Relaxed point defects in CdAl3Sb3Te (R3m)

Each is one defect in a periodic cell, named by the atoms that it adds and removes. Nearby atoms may have rearranged, and its site needn't be the most stable one. Unless it was free, the lattice is the bulk crystal's, which may come from another functional.

One Cd vacancy (Al24Cd7Sb24Te8, net moment 1 μB), relaxed in r2SCAN+rVV10:
63
Lattice="2.1961 -11.4114 0 -6.5884 -26.6266 0 2.1961 -16.4831 -14.5333" pbc="T T T"
Sb -2.183 -46.928 -11.841
Sb -2.194 -39.296 -11.834
Sb -0.007 -35.497 -11.796
Sb -2.18 -31.704 -11.836
Sb 2.183 -31.701 -11.838
Sb -0.011 -27.898 -11.837
Sb 2.197 -24.076 -11.843
Sb 2.199 -16.484 -11.657
Al 2.151 -26.597 -10.951
Al 0.002 -22.818 -10.953
Al 2.201 -19.077 -10.951
Al -2.145 -41.819 -10.941
Al -4.39 -38.047 -10.941
Al -0.001 -38.038 -10.944
Al -2.209 -34.229 -10.932
Al 0.003 -30.424 -10.939
Sb -4.388 -38.035 -8.258
Sb -0.01 -30.429 -8.254
Sb -2.194 -26.623 -8.253
Sb 0.006 -22.818 -8.264
Sb 2.197 -19.022 -8.254
Sb 0.007 -15.212 -8.255
Sb -2.2 -41.848 -8.242
Sb -2.196 -34.24 -8.25
Al -4.39 -40.566 -7.358
Al -2.195 -36.774 -7.354
Al -4.389 -32.979 -7.357
Al 0.001 -32.967 -7.378
Al -2.201 -29.154 -7.357
Al 0.004 -25.349 -7.365
Al 2.202 -21.563 -7.356
Al -0.004 -17.753 -7.382
Sb -2.211 -36.781 -4.677
Sb -4.396 -32.985 -4.674
Sb -2.217 -29.153 -4.675
Sb 0.015 -25.349 -4.682
Sb -2.193 -21.559 -4.7
Sb 0.005 -17.751 -4.703
Sb 2.196 -13.928 -4.68
Sb 0.02 -10.152 -4.677
Al -2.196 -31.698 -3.843
Al -2.205 -24.101 -3.835
Al 0.012 -20.294 -3.842
Al -2.198 -16.484 -3.845
Al 2.199 -16.47 -3.833
Al -4.388 -35.506 -3.722
Al -4.398 -27.892 -3.721
Al 0.002 -12.681 -3.728
Te -2.174 -24.074 -1.209
Te -4.424 -20.284 -1.214
Te 0.009 -20.291 -1.215
Te -2.221 -16.455 -1.217
Te -0.01 -5.098 -1.208
Te -4.374 -35.832 -1.131
Te -4.683 -27.73 -1.13
Te 0.289 -12.528 -1.137
Cd -4.414 -30.294 -0.09
Cd -2.332 -26.677 -0.085
Cd -4.498 -22.88 -0.083
Cd -0.011 -15.092 -0.088
Cd -2.065 -11.485 -0.084
Cd 0.133 -7.685 -0.088
Cd -2.196 -19.017 -0.025
